Relaxed point defects in Li2ZnSiTeSe3 (Pmn21)

Each is one defect in a periodic cell, named by the atoms that it adds and removes. Nearby atoms may have rearranged, and its site needn't be the most stable one. Unless it was free, the lattice is the bulk crystal's, which may come from another functional.

One interstitial Zn atom (Li12Se18Si6Te6Zn7, charge +2), relaxed in r2SCAN+rVV10:
49
Lattice="0 7.1636 -6.7595 7.8129 0 -6.7595 -7.8129 -7.1636 -6.7595" pbc="T T T"
Se -0.266 0.834 -17.964
Si 0.012 -1.277 -17.001
Li 1.633 2.512 -16.876
Te 0.149 -1.386 -14.52
Se -3.681 -0.892 -14.529
Se 2.105 2.263 -14.4
Se -1.7 2.395 -14.256
Si -3.56 1.235 -13.768
Si 3.941 1.138 -13.645
Zn 0.197 0.986 -13.491
Li 2.335 4.611 -13.418
Li 5.929 4.613 -13.444
Li 2.339 -2.368 -13.339
Li -2.009 -2.331 -13.342
Zn -6.284 0.821 -12.857
Te -4.035 1.126 -11.268
Te 3.818 1.346 -11.155
Te -4.025 -5.778 -11.105
Se -5.898 -2.339 -10.954
Se -0.124 0.937 -11.045
Se -1.77 -2.374 -10.872
Se 1.946 -2.27 -10.865
Se 5.956 4.777 -10.948
Se 1.888 4.856 -10.914
Si 0.054 -1.153 -10.18
Zn 3.936 6.104 -10.228
Zn -3.802 -1.209 -10.055
Zn 3.95 -0.982 -10.067
Li -1.89 2.432 -10.071
Li 1.623 2.456 -10.095
Li -6.167 -4.663 -10.007
Li -1.83 -4.673 -9.981
Li 5.934 2.434 -10.033
Te 0.203 -1.274 -7.686
Te 0.283 6.039 -7.697
Se -5.391 -4.684 -7.611
Se -3.713 -0.995 -7.618
Se -2.05 2.315 -7.591
Se 1.788 2.446 -7.561
Se 5.494 2.517 -7.558
Se 4.057 -0.772 -7.529
Si 3.634 1.393 -6.838
Zn 6.282 0.393 -6.723
Zn -0.112 1.084 -6.713
Li 2.424 4.709 -6.655
Li -1.931 -2.397 -6.52
Se -0.074 1.02 -4.249
Se -1.823 -2.271 -3.974
Si 0.072 -1.088 -3.496

One interstitial Zn atom (Li12Se18Si6Te6Zn7, charge +1, atomic moments summing to 0.5 μB), loosely relaxed in r2SCAN+rVV10:
49
Lattice="0 7.1636 -6.7595 7.8129 0 -6.7595 -7.8129 -7.1636 -6.7595" pbc="T T T"
Se -0.242 0.834 -17.932
Si -0.009 -1.257 -16.958
Li 1.647 2.442 -16.897
Te 0.133 -1.357 -14.474
Se -3.703 -0.883 -14.481
Se 2.104 2.305 -14.391
Si -3.592 1.263 -13.708
Si 3.939 1.165 -13.643
Zn 0.181 1.036 -13.493
Li 2.339 4.679 -13.465
Li 2.323 -2.437 -13.357
Li 5.919 4.657 -13.397
Li -2.03 -2.328 -13.329
Zn -6.122 0.445 -12.784
Te -3.929 1.231 -11.17
Te 3.835 1.324 -11.151
Te -4.015 -5.78 -11.115
Se -0.055 0.959 -11.04
Se 1.854 4.867 -10.975
Se -5.915 -2.367 -10.88
Se -1.804 -2.334 -10.856
Se 1.904 -2.312 -10.875
Se 5.928 4.793 -10.898
Si 0.047 -1.139 -10.197
Zn 3.875 6.116 -10.182
Zn -3.847 -1.137 -10.061
Zn 3.923 -1.041 -10.12
Li -1.795 2.463 -10.057
Li 1.682 2.496 -10.091
Li -1.822 -4.674 -10.009
Li 5.955 2.426 -10.047
Li -6.159 -4.725 -9.938
Te 0.255 5.96 -7.783
Te 0.188 -1.226 -7.707
Se -3.767 -0.968 -7.62
Se 4.097 -0.774 -7.576
Se -2.052 2.361 -7.576
Se 1.841 2.483 -7.559
Se 5.524 2.519 -7.562
Se -5.482 -4.772 -7.536
Se -1.721 -4.761 -7.53
Si 3.671 1.373 -6.852
Li -1.963 -2.4 -6.661
Zn 6.433 0.447 -6.72
Zn -0.084 1.141 -6.73
Li 2.373 4.8 -6.585
Se -0.072 1.003 -4.275
Se -1.91 -2.327 -4.151
Si -0.031 -1.14 -3.559

One interstitial Si atom (Li12Se18Si7Te6Zn6, charge +4), loosely relaxed in r2SCAN+rVV10:
49
Lattice="0 7.1636 -6.7595 7.8129 0 -6.7595 -7.8129 -7.1636 -6.7595" pbc="T T T"
Se 0.052 1.017 -17.754
Si 0.136 -1.098 -17.068
Li 1.8 2.459 -16.786
Te 0.235 -1.304 -14.457
Se -3.763 -0.833 -14.296
Se 2.24 2.24 -14.234
Si 4.331 1.331 -13.736
Zn -1.552 0.328 -13.576
Si -4.163 1.325 -13.595
Zn -0.119 -6.168 -13.451
Li -2.088 -2.677 -13.347
Li 2.414 -2.707 -13.306
Li 5.807 4.89 -13.222
Si 1.843 0.25 -13.006
Se -0.032 0.772 -11.498
Te 3.764 0.998 -11.278
Te -4 -5.757 -11.148
Te -3.828 1.34 -11.091
Se -5.899 -2.368 -10.915
Se -1.871 -2.387 -10.897
Se 1.942 -2.305 -10.897
Se 1.951 4.997 -10.923
Se 5.999 4.96 -10.68
Si -0.007 -1.253 -10.271
Zn -3.918 -1.098 -10.212
Li -6.223 -4.757 -10.074
Li -1.809 -4.772 -10.084
Li 1.793 2.653 -10.123
Zn 3.925 6.259 -10.059
Li -1.6 2.474 -10.042
Li 6.001 2.566 -9.97
Zn 4.118 -1.302 -9.945
Te -0.057 -1.186 -7.8
Se 2.115 2.308 -7.657
Te 0.164 5.829 -7.711
Se -2.336 -4.706 -7.624
Se 3.935 -1.055 -7.555
Se -3.833 -0.839 -7.648
Se 5.759 2.218 -7.567
Se -6.032 -4.832 -7.549
Se -1.734 2.558 -7.521
Si 3.895 1.112 -6.867
Zn 0.204 1.15 -6.703
Li 2.311 4.621 -6.659
Li -2.075 -2.427 -6.6
Li 2.053 -2.393 -6.63
Se -0.241 0.973 -4.29
Se -1.743 -2.398 -4.149
Si 0.041 -1.131 -3.437

One interstitial Si atom (Li12Se18Si7Te6Zn6, charge +3, atomic moments summing to 0.6 μB), loosely relaxed in r2SCAN+rVV10:
49
Lattice="0 7.1636 -6.7595 7.8129 0 -6.7595 -7.8129 -7.1636 -6.7595" pbc="T T T"
Se 0.001 0.997 -17.761
Si 0.07 -1.129 -17.072
Li 1.739 2.438 -16.734
Te 0.183 -1.325 -14.502
Se -3.746 -0.813 -14.312
Se 2.211 2.193 -14.207
Si 4.29 1.265 -13.719
Zn -1.489 0.367 -13.553
Si -4.161 1.336 -13.599
Zn -0.115 -6.13 -13.461
Li -2.044 -2.628 -13.358
Li 2.383 -2.597 -13.34
Li 5.824 4.833 -13.32
Si 1.817 0.212 -12.855
Se -0.09 0.804 -11.379
Te 3.844 1.139 -11.21
Te -3.976 -5.798 -11.145
Te -3.898 1.354 -11.095
Se -1.874 -2.372 -10.889
Se -5.921 -2.349 -10.934
Se 1.931 -2.309 -10.891
Se 1.942 4.935 -10.912
Se 5.967 4.899 -10.796
Si -0.008 -1.252 -10.226
Zn -3.932 -1.081 -10.2
Li -1.821 -4.756 -10.065
Li -6.162 -4.728 -10.072
Li -1.694 2.5 -10.06
Li 1.716 2.578 -10.127
Zn 3.939 6.194 -10.09
Zn 4.08 -1.208 -9.992
Li 6.017 2.515 -10.009
Te 0.038 -1.259 -7.756
Se -3.778 -0.89 -7.677
Te 0.176 5.862 -7.719
Se -2.323 -4.688 -7.598
Se 3.975 -1.027 -7.582
Se 2.109 2.308 -7.646
Se 5.758 2.261 -7.574
Se -1.761 2.48 -7.552
Se -6.017 -4.788 -7.546
Si 3.909 1.127 -6.87
Zn 0.188 1.112 -6.721
Li 2.319 4.645 -6.673
Li 2.168 -2.461 -6.629
Li -2.048 -2.397 -6.601
Se -0.134 0.981 -4.288
Se -1.759 -2.351 -4.144
Si 0.059 -1.126 -3.449

Se in place of one Li atom (Li11Se19Si6Te6Zn6, charge +1), loosely relaxed in r2SCAN+rVV10:
48
Lattice="0 7.1636 -6.7595 7.8129 0 -6.7595 -7.8129 -7.1636 -6.7595" pbc="T T T"
Se -0.058 0.806 -17.829
Si 0.048 -1.309 -17.001
Te 0.063 -1.345 -14.494
Se -3.86 -1.029 -14.51
Se 1.986 2.411 -14.09
Si -3.894 1.071 -13.684
Si 4.011 1.138 -13.704
Zn 0.065 -6.084 -13.582
Zn -0.218 0.996 -13.483
Li 5.71 4.71 -13.452
Li 2.204 -2.539 -13.389
Li -2.113 -2.447 -13.445
Te -3.98 1.132 -11.239
Te 3.823 1.333 -11.222
Te -3.847 -5.851 -11.123
Se -0.041 0.989 -11.032
Se 1.883 4.843 -10.969
Se 5.973 4.775 -10.963
Se -5.925 -2.479 -10.927
Se -1.804 -2.379 -10.935
Se 1.931 -2.173 -10.799
Zn -3.888 -1.203 -10.214
Si -0.083 -1.099 -10.176
Li -1.915 2.403 -10.155
Zn 3.942 6.066 -10.197
Li -6.053 -4.827 -10.06
Zn 4.126 -0.977 -10.072
Li -1.634 -4.713 -10.014
Li 6.01 2.425 -10.045
Li 1.694 2.508 -10.034
Se 1.317 -4.362 -9.665
Te 0.036 5.842 -7.772
Te -0.059 -1.25 -7.697
Se -3.93 -0.961 -7.722
Se -5.744 -4.861 -7.583
Se -2.079 -4.832 -7.57
Se 3.98 -0.914 -7.647
Se -2.018 2.355 -7.633
Se 2.088 2.351 -7.562
Se 5.82 2.348 -7.546
Zn 0.06 1.147 -6.754
Si 3.96 1.211 -6.85
Li -2.187 -2.46 -6.675
Li 2.158 -2.245 -6.675
Li 2.193 4.721 -6.677
Se -0.047 0.961 -4.29
Se -1.838 -2.332 -4.186
Si 0.033 -1.162 -3.506

Se in place of one Li atom (Li11Se19Si6Te6Zn6, charge -1), loosely relaxed in r2SCAN+rVV10:
48
Lattice="0 7.1636 -6.7595 7.8129 0 -6.7595 -7.8129 -7.1636 -6.7595" pbc="T T T"
Se -0.141 0.754 -17.839
Si 0.028 -1.301 -16.95
Te 0.048 -1.319 -14.452
Se -3.821 -1.096 -14.42
Se 2.103 2.244 -14.43
Si -3.847 1.033 -13.61
Si 3.871 1.118 -13.562
Zn 0.097 -6.172 -13.499
Zn 0.055 1.135 -13.533
Li -2.043 -2.509 -13.367
Li 5.704 4.63 -13.371
Li 1.972 -2.831 -13.269
Te -4.188 1.237 -11.167
Te 3.857 1.433 -11.052
Te -3.785 -5.855 -11.033
Se 1.839 -1.587 -11.047
Se -0.235 1.293 -11.02
Se 1.872 4.829 -10.99
Se 1.004 -3.872 -10.934
Se -1.946 -2.106 -10.895
Se 5.959 4.699 -10.875
Se -5.914 -2.444 -10.845
Si -0.177 -0.83 -10.214
Li -6.028 -4.829 -10.124
Li -1.431 -4.443 -10.06
Zn 3.952 6.034 -10.125
Zn -3.948 -1.016 -9.998
Zn 4.07 -0.891 -9.952
Li 6.071 2.384 -9.952
Li -2.146 2.495 -10.018
Li 1.661 2.52 -9.964
Te 0.029 5.748 -7.756
Se -5.711 -5.038 -7.689
Te -0.018 -1.255 -7.75
Se -2.031 -4.882 -7.565
Se -3.969 -1.037 -7.516
Se 3.944 -0.981 -7.533
Se -2.061 2.267 -7.503
Se 2.09 2.316 -7.462
Se 5.828 2.273 -7.483
Li 2.117 -2.562 -6.771
Si 3.961 1.156 -6.755
Li -2.143 -2.495 -6.681
Zn 0.015 1.095 -6.71
Li 2.206 4.705 -6.585
Se -1.924 -2.282 -4.153
Se -0.035 0.915 -4.241
Si 0.011 -1.221 -3.482

Se in place of one Li atom (Li11Se19Si6Te6Zn6, charge -3), loosely relaxed in r2SCAN+rVV10:
48
Lattice="0 7.1636 -6.7595 7.8129 0 -6.7595 -7.8129 -7.1636 -6.7595" pbc="T T T"
Se -0.042 0.748 -17.795
Si -0.051 -1.315 -17.009
Te 0.026 -1.399 -14.507
Se -3.889 -1.018 -14.377
Se 2.093 2.05 -14.252
Se -2.047 2.21 -14.324
Li 2.259 -2.598 -13.585
Si -3.905 1.132 -13.544
Zn 0.03 -6.216 -13.443
Li -2.12 -2.479 -13.371
Si 3.945 1.077 -13.443
Li 5.626 4.733 -13.356
Zn 0.047 0.985 -13.302
Se 2.03 -1.298 -11.549
Te -3.794 -5.981 -11.096
Te -4.308 1.474 -11.111
Te 4.081 1.529 -10.96
Se 1.862 4.752 -11.022
Se -5.94 -2.424 -10.866
Se -2.099 -2.185 -10.918
Se -0.309 0.979 -10.917
Se 5.893 4.661 -10.863
Si 0.08 -1.454 -10.22
Li -5.931 -4.799 -10.074
Li -1.575 -4.556 -10.064
Zn -3.955 -0.87 -10.116
Zn 3.951 -0.936 -10.14
Li 1.628 2.315 -10.115
Zn 3.865 5.954 -10.1
Li -2.049 2.46 -10.047
Li 6.259 2.422 -9.881
Se 0.672 -3.603 -9.721
Te 0.002 5.751 -7.791
Te 0.045 -0.997 -7.697
Se 3.886 -0.995 -7.665
Se -5.804 -4.966 -7.608
Se -3.743 -1.013 -7.635
Se 5.802 2.259 -7.457
Se -2.123 2.418 -7.495
Se 2.117 2.41 -7.525
Li 1.977 -2.663 -7.067
Li -1.934 -2.527 -6.789
Si 3.904 1.121 -6.83
Zn -0.037 1.31 -6.735
Li 2.181 4.744 -6.577
Se -1.884 -2.28 -4.223
Se 0.072 0.938 -4.231
Si 0.029 -1.231 -3.542

Se in place of one Li atom (Li11Se19Si6Te6Zn6, charge +2, atomic moments summing to 0.6 μB), loosely relaxed in r2SCAN+rVV10:
48
Lattice="0 7.1636 -6.7595 7.8129 0 -6.7595 -7.8129 -7.1636 -6.7595" pbc="T T T"
Se -0.016 0.769 -17.841
Si 0.041 -1.345 -16.996
Te 0.055 -1.358 -14.493
Se -3.872 -1.005 -14.471
Se 2.037 2.381 -14.209
Si -3.906 1.102 -13.713
Si 4.024 1.124 -13.703
Zn 0.001 -6.119 -13.592
Zn -0.179 1.002 -13.551
Li -2.12 -2.47 -13.446
Li 2.206 -2.483 -13.388
Li 5.716 4.722 -13.431
Te -3.77 1.15 -11.172
Te 3.677 1.329 -11.243
Te -3.854 -5.852 -11.123
Se -0.214 0.968 -11.066
Se 1.879 4.862 -10.979
Se -5.918 -2.495 -10.933
Se -1.813 -2.421 -10.94
Se 5.953 4.773 -10.949
Se 1.96 -2.116 -10.84
Zn -3.912 -1.274 -10.181
Si -0.102 -1.13 -10.181
Zn 3.937 6.075 -10.186
Li 5.916 2.399 -10.07
Li -6.046 -4.831 -9.987
Li -1.64 -4.771 -10.043
Zn 4.153 -0.929 -10.047
Li 1.57 2.542 -10.039
Li -1.832 2.632 -9.982
Se 1.461 -4.395 -9.835
Te 0.043 5.827 -7.786
Te -0.045 -1.279 -7.708
Se -3.914 -0.97 -7.726
Se -2.078 -4.818 -7.567
Se 3.987 -0.924 -7.639
Se 2.083 2.329 -7.582
Se 5.806 2.338 -7.562
Se -5.771 -4.841 -7.467
Se -1.982 2.34 -7.54
Si 3.952 1.202 -6.854
Li -2.184 -2.447 -6.69
Li 2.178 -2.286 -6.691
Zn 0.108 1.11 -6.719
Li 2.184 4.688 -6.685
Se -0.056 0.999 -4.268
Se -1.843 -2.262 -4.222
Si 0.041 -1.129 -3.512

Se in place of one Li atom (Li11Se19Si6Te6Zn6, charge -2, atomic moments summing to 0.6 μB), loosely relaxed in r2SCAN+rVV10:
48
Lattice="0 7.1636 -6.7595 7.8129 0 -6.7595 -7.8129 -7.1636 -6.7595" pbc="T T T"
Se -0.157 0.752 -17.734
Si -0.078 -1.323 -16.981
Te 0.025 -1.352 -14.484
Se 2.088 2.302 -14.38
Se -3.801 -0.985 -14.31
Zn 0.038 1.082 -13.553
Si -3.92 1.175 -13.563
Si 3.891 1.179 -13.561
Zn 0.068 -6.095 -13.388
Li 5.811 4.612 -13.341
Li 2.112 -2.601 -13.234
Li -2.017 -2.494 -13.187
Se 0.424 -3.435 -11.204
Se -0.249 0.888 -11.099
Te 3.976 1.489 -11.056
Te -4.341 1.571 -11.127
Te -3.853 -5.941 -11.018
Se 2.358 -1.456 -11.042
Se -5.99 -2.38 -10.9
Se 1.964 4.716 -10.884
Se -2.397 -2.063 -10.79
Se 5.886 4.632 -10.828
Si -0.153 -1.372 -10.419
Li -6.042 -4.766 -10.135
Li -1.719 -4.471 -10.092
Li -2.017 2.32 -10.081
Zn -4.218 -0.749 -10.034
Li 1.609 2.235 -10.05
Zn 3.951 5.988 -10.019
Zn 4.351 -0.916 -9.925
Li 6.195 2.321 -9.912
Te 0.053 -1.413 -7.861
Se -5.777 -4.896 -7.662
Te 0.105 5.841 -7.724
Se -3.941 -0.932 -7.583
Se -2.059 -4.836 -7.537
Se 4.051 -0.996 -7.506
Se 2.086 2.248 -7.498
Se -2.009 2.27 -7.546
Se 5.803 2.312 -7.444
Zn 0.012 0.947 -6.833
Li 2.188 -2.524 -6.698
Li -2.129 -2.426 -6.688
Si 3.967 1.13 -6.746
Li 2.244 4.666 -6.621
Se 0.036 0.842 -4.32
Se -1.733 -2.378 -4.135
Si 0.133 -1.258 -3.463

Se in place of one Si atom (Li12Se19Si5Te6Zn6, charge +2), relaxed in r2SCAN+rVV10:
48
Lattice="0 7.1636 -6.7595 7.8129 0 -6.7595 -7.8129 -7.1636 -6.7595" pbc="T T T"
Se 0.391 0.837 -17.866
Si 0.137 -1.223 -16.926
Li 1.893 2.192 -16.492
Te 0.031 -1.235 -14.409
Se -3.911 -0.995 -14.448
Se 1.921 2.389 -14.107
Si -3.913 1.153 -13.849
Zn -0.036 -6.176 -13.581
Zn -0.207 1.207 -13.559
Li -2.103 -2.5 -13.493
Si 3.762 1.144 -13.499
Li 2.171 -2.488 -13.338
Li 5.675 4.779 -13.313
Te -3.782 -5.795 -11.198
Te -3.547 1.265 -11.238
Se -0.987 1.187 -11.127
Te 3.434 1.128 -11.024
Se 1.948 4.992 -10.993
Se -1.739 -2.454 -10.91
Se -5.827 -2.424 -10.857
Se 6.053 4.874 -10.865
Se 2.234 -2.823 -10.818
Li -1.469 -4.901 -10.261
Se 0.286 -1.248 -10.328
Li 5.774 2.383 -10.165
Zn 4.016 6.153 -10.159
Zn -3.821 -1.207 -10.09
Zn 4.021 -1.203 -10.104
Li 1.456 2.716 -10.074
Li -5.979 -4.788 -10.03
Li -1.965 3.12 -9.613
Se -2.145 -4.791 -7.805
Te -0.013 5.777 -7.833
Te -0.011 -1.319 -7.727
Se 3.951 -0.98 -7.658
Se -3.975 -0.923 -7.668
Se 2.031 2.334 -7.6
Se 5.794 2.292 -7.63
Se -5.818 -4.861 -7.512
Se -2.172 2.342 -7.284
Si 3.923 1.167 -6.936
Li -2.247 -2.471 -6.847
Li 2.204 -2.385 -6.693
Zn 0.023 1.134 -6.748
Li 2.133 4.689 -6.633
Se -1.757 -2.138 -4.398
Se -0.035 1.09 -4.281
Si 0.076 -1.046 -3.551

Se in place of one Si atom (Li12Se19Si5Te6Zn6, charge +1, atomic moments summing to 0.6 μB), loosely relaxed in r2SCAN+rVV10:
48
Lattice="0 7.1636 -6.7595 7.8129 0 -6.7595 -7.8129 -7.1636 -6.7595" pbc="T T T"
Se 0.221 0.911 -17.806
Si 0.034 -1.179 -16.91
Li 1.821 2.27 -16.522
Te -0.012 -1.274 -14.39
Se -3.927 -0.947 -14.438
Se 1.931 2.36 -14.104
Si -3.895 1.191 -13.789
Zn -0.026 -6.146 -13.531
Li -2.193 -2.511 -13.466
Zn -0.19 1.153 -13.478
Si 3.817 1.169 -13.52
Li 2.192 -2.451 -13.334
Li 5.687 4.774 -13.337
Te -3.862 -5.877 -11.192
Te -3.547 1.344 -11.2
Se -0.939 0.987 -11.064
Se -2.142 -2.535 -10.995
Te 3.632 1.222 -11.033
Se -5.954 -2.344 -10.885
Se 1.944 4.864 -10.941
Se 5.989 4.862 -10.865
Se 2.409 -2.761 -10.812
Se 0.476 -1.257 -10.343
Li -1.648 -4.809 -10.224
Zn -3.913 -1.184 -10.124
Zn 4.128 -1.129 -10.115
Li 5.915 2.395 -10.135
Li 1.405 2.482 -10.149
Zn 3.954 6.093 -10.149
Li -5.975 -4.708 -10.019
Li -1.871 3.058 -9.707
Te 0.021 -1.321 -7.793
Te 0.01 5.818 -7.82
Se -2.097 -4.794 -7.742
Se 3.948 -0.985 -7.67
Se -3.972 -0.899 -7.671
Se 2.057 2.341 -7.634
Se 5.795 2.283 -7.614
Se -5.805 -4.827 -7.488
Se -2.116 2.354 -7.356
Li -2.213 -2.438 -6.882
Si 3.923 1.154 -6.927
Zn 0.065 1.105 -6.787
Li 2.184 -2.399 -6.665
Li 2.152 4.696 -6.641
Se -1.696 -2.14 -4.41
Se 0.039 1.065 -4.305
Si 0.125 -1.067 -3.553

Te in place of one Li atom (Li11Se18Si6Te7Zn6, charge +1), loosely relaxed in r2SCAN+rVV10:
48
Lattice="0 7.1636 -6.7595 7.8129 0 -6.7595 -7.8129 -7.1636 -6.7595" pbc="T T T"
Se -0.114 0.775 -17.87
Si 0.044 -1.321 -17.001
Te 0.062 -1.321 -14.494
Se -3.869 -1.051 -14.54
Se 2 2.391 -13.904
Si -3.883 1.05 -13.729
Zn 0.067 -6.093 -13.617
Si 4.018 1.145 -13.611
Li 2.213 -2.527 -13.457
Li -2.115 -2.441 -13.462
Zn -0.224 1.014 -13.447
Li 5.713 4.703 -13.444
Te -3.96 1.101 -11.288
Te -3.865 -5.875 -11.128
Te 3.886 1.358 -11.127
Se -1.809 -2.35 -10.958
Se -0.094 1.047 -11.003
Se 5.985 4.744 -10.961
Se 1.88 4.82 -10.962
Se -5.915 -2.473 -10.915
Se 1.939 -2.027 -10.917
Zn -3.884 -1.194 -10.191
Si -0.087 -1.06 -10.202
Zn 3.945 6.033 -10.22
Li -6.057 -4.829 -10.075
Li -1.682 -4.693 -10.054
Zn 4.142 -0.967 -10.052
Li -1.971 2.431 -10.12
Li 6.079 2.422 -10.019
Li 1.703 2.485 -10.037
Te 1.331 -4.357 -9.665
Te 0.032 5.829 -7.775
Te -0.049 -1.258 -7.722
Se -3.918 -0.935 -7.696
Se -5.741 -4.87 -7.604
Se -2.078 -4.84 -7.609
Se 3.978 -0.933 -7.634
Se 2.083 2.341 -7.562
Se -2.027 2.352 -7.606
Se 5.817 2.344 -7.536
Si 3.953 1.198 -6.853
Zn 0.054 1.132 -6.765
Li -2.182 -2.47 -6.688
Li 2.157 -2.246 -6.65
Li 2.189 4.712 -6.673
Se -0.03 0.934 -4.301
Se -1.847 -2.336 -4.195
Si 0.032 -1.183 -3.507

Te in place of one Li atom (Li11Se18Si6Te7Zn6, charge +3), loosely relaxed in r2SCAN+rVV10:
48
Lattice="0 7.1636 -6.7595 7.8129 0 -6.7595 -7.8129 -7.1636 -6.7595" pbc="T T T"
Se -0.196 0.681 -17.848
Si -0.015 -1.413 -16.956
Te 0.033 -1.37 -14.466
Se -3.88 -0.938 -14.374
Se 2.064 2.316 -14.288
Si 4.027 1.118 -13.66
Si -3.908 1.172 -13.651
Zn -0.093 -6.156 -13.617
Zn -0.202 1.026 -13.647
Li 2.236 -2.403 -13.463
Li -2.146 -2.476 -13.426
Li 5.71 4.753 -13.367
Te 3.551 1.421 -11.229
Te -3.961 -5.884 -11.107
Se -0.539 0.943 -11.127
Se 1.963 -1.917 -10.994
Te -3.564 1.316 -11.026
Se 1.822 4.872 -10.972
Se -5.916 -2.444 -10.914
Se -1.863 -2.449 -10.92
Se 5.885 4.727 -10.883
Si -0.143 -1.151 -10.198
Li -1.802 -4.815 -10.054
Te 1.536 -4.536 -10.141
Zn -3.917 -1.231 -10.134
Li 5.844 2.35 -10.051
Zn 3.88 6.057 -10.126
Zn 4.103 -0.825 -10.024
Li 1.41 2.56 -10.045
Li -6.065 -4.76 -9.867
Li -1.728 2.936 -9.777
Te 0.038 5.805 -7.789
Te 0.017 -1.276 -7.736
Se -3.851 -0.967 -7.701
Se -2.106 -4.758 -7.569
Se 3.985 -0.926 -7.631
Se 2.063 2.341 -7.597
Se 5.759 2.338 -7.538
Se -1.972 2.344 -7.435
Se -5.817 -4.82 -7.296
Si 3.904 1.192 -6.841
Li -2.112 -2.403 -6.69
Li 2.21 -2.352 -6.688
Zn 0.131 1.113 -6.678
Li 2.182 4.688 -6.667
Se -1.897 -2.131 -4.248
Se -0.053 1.062 -4.232
Si 0.014 -1.072 -3.509

Te in place of one Li atom (Li11Se18Si6Te7Zn6, charge -1), loosely relaxed in r2SCAN+rVV10:
48
Lattice="0 7.1636 -6.7595 7.8129 0 -6.7595 -7.8129 -7.1636 -6.7595" pbc="T T T"
Se -0.17 0.834 -17.752
Si -0.148 -1.263 -16.985
Te 0.03 -1.389 -14.484
Se -3.83 -0.963 -14.342
Se 2.057 2.268 -14.332
Si -3.904 1.188 -13.59
Si 3.91 1.206 -13.571
Li 2.304 -2.446 -13.467
Zn 0.032 1.025 -13.519
Zn 0.075 -6.056 -13.428
Li -2.103 -2.458 -13.272
Li 5.809 4.692 -13.334
Se 2.517 -1.342 -11.214
Te -3.97 -5.97 -11.05
Se -0.309 0.791 -11.051
Te 3.988 1.405 -11.05
Te -4.28 1.528 -11.135
Te 0.917 -3.326 -10.925
Se -6.093 -2.357 -10.939
Se 1.964 4.694 -10.894
Se -2.5 -2.289 -10.804
Se 5.852 4.646 -10.835
Si -0.501 -1.358 -10.255
Li -6.096 -4.732 -10.117
Zn -4.312 -0.831 -10.106
Li 1.597 2.192 -10.064
Li -1.867 -4.686 -10.021
Li -1.984 2.342 -10.023
Zn 3.914 5.972 -10.049
Zn 4.446 -1.015 -9.911
Li 6.165 2.339 -9.887
Te 0.013 -1.326 -7.784
Se -5.744 -4.856 -7.652
Se -3.806 -0.871 -7.7
Te 0.102 5.881 -7.725
Se -2.02 -4.835 -7.505
Se 4.025 -1.003 -7.524
Se 2.077 2.27 -7.524
Se -2.022 2.362 -7.519
Se 5.79 2.33 -7.426
Zn -0.019 1.043 -6.784
Si 3.943 1.13 -6.775
Li 2.17 -2.537 -6.704
Li 2.217 4.672 -6.657
Li -2.124 -2.428 -6.635
Se 0.003 0.862 -4.291
Se -1.659 -2.425 -4.125
Si 0.166 -1.244 -3.464

Te in place of one Li atom (Li11Se18Si6Te7Zn6, charge -3), loosely relaxed in r2SCAN+rVV10:
48
Lattice="0 7.1636 -6.7595 7.8129 0 -6.7595 -7.8129 -7.1636 -6.7595" pbc="T T T"
Se -0.243 0.714 -17.781
Si -0.134 -1.314 -16.833
Se -3.81 -1.031 -14.404
Se 2.166 2.291 -14.418
Te 0.033 -1.26 -14.318
Si -3.834 1.105 -13.618
Si 3.946 1.178 -13.569
Zn 0.142 -6.124 -13.427
Li 2.259 -2.567 -13.428
Zn 0.075 1.276 -13.414
Li -2.08 -2.53 -13.315
Li 5.826 4.649 -13.3
Se 2.414 -1.602 -11.16
Te -4.174 1.327 -11.178
Se -0.192 1.326 -11.061
Te -3.894 -5.982 -11.036
Te 3.975 1.423 -11.049
Se 1.97 4.711 -10.964
Te 0.923 -3.715 -10.892
Se -2.569 -2.475 -10.933
Se -6.088 -2.397 -10.793
Se 5.876 4.598 -10.774
Si -0.366 -1.327 -10.712
Li -6.043 -4.787 -10.119
Li -1.762 -4.603 -10.054
Zn -4.141 -0.965 -10.071
Li -2.019 2.504 -10.069
Zn 3.91 5.945 -10.101
Li 1.692 2.358 -10.001
Zn 4.325 -0.956 -9.941
Li 6.188 2.26 -9.93
Te 0.027 -1.352 -8.009
Se -5.709 -4.948 -7.674
Te 0.149 5.792 -7.732
Se -2.053 -4.807 -7.575
Se -3.83 -0.925 -7.641
Se 4.042 -1.018 -7.519
Se -1.979 2.319 -7.513
Se 2.137 2.278 -7.471
Se 5.861 2.254 -7.459
Zn 0.024 0.909 -6.868
Li 2.088 -2.501 -6.784
Si 3.99 1.113 -6.757
Li -2.022 -2.398 -6.698
Li 2.306 4.66 -6.497
Se 0.067 0.85 -4.328
Se -1.732 -2.287 -4.169
Si 0.163 -1.258 -3.488

Te in place of one Li atom (Li11Se18Si6Te7Zn6, charge +2, atomic moments summing to 0.6 μB), relaxed in r2SCAN+rVV10:
48
Lattice="0 7.1636 -6.7595 7.8129 0 -6.7595 -7.8129 -7.1636 -6.7595" pbc="T T T"
Se -0.191 0.727 -17.854
Si -0.006 -1.364 -16.968
Te 0.034 -1.345 -14.472
Se -3.9 -0.985 -14.447
Se 2.034 2.356 -14.107
Si -3.943 1.122 -13.683
Zn -0.035 -6.121 -13.599
Si 4.036 1.137 -13.646
Zn -0.211 1.008 -13.503
Li -2.145 -2.445 -13.437
Li 2.213 -2.449 -13.436
Li 5.701 4.729 -13.403
Te -3.828 1.185 -11.151
Te 3.735 1.413 -11.188
Te -3.932 -5.855 -11.102
Se -0.223 1.041 -11.041
Se 1.843 4.867 -10.972
Se -5.944 -2.471 -10.908
Se -1.841 -2.357 -10.939
Se 1.947 -1.956 -10.939
Se 5.913 4.745 -10.913
Zn -3.94 -1.23 -10.152
Si -0.113 -1.058 -10.199
Zn 3.896 6.069 -10.164
Li -6.096 -4.805 -9.956
Li -1.762 -4.719 -10.036
Zn 4.128 -0.867 -10.032
Li 5.95 2.4 -10.009
Li 1.567 2.549 -10.031
Li -1.886 2.653 -9.995
Te 1.375 -4.413 -9.892
Te 0.022 5.829 -7.78
Te -0.03 -1.261 -7.727
Se -3.894 -0.95 -7.693
Se -2.108 -4.814 -7.555
Se 3.976 -0.911 -7.624
Se 2.069 2.352 -7.572
Se -1.992 2.357 -7.542
Se 5.777 2.353 -7.517
Se -5.814 -4.829 -7.445
Si 3.918 1.209 -6.829
Li -2.157 -2.437 -6.688
Li 2.175 -2.29 -6.677
Zn 0.091 1.129 -6.721
Li 2.164 4.704 -6.661
Se -0.072 1.005 -4.267
Se -1.886 -2.231 -4.216
Si 0.009 -1.121 -3.507
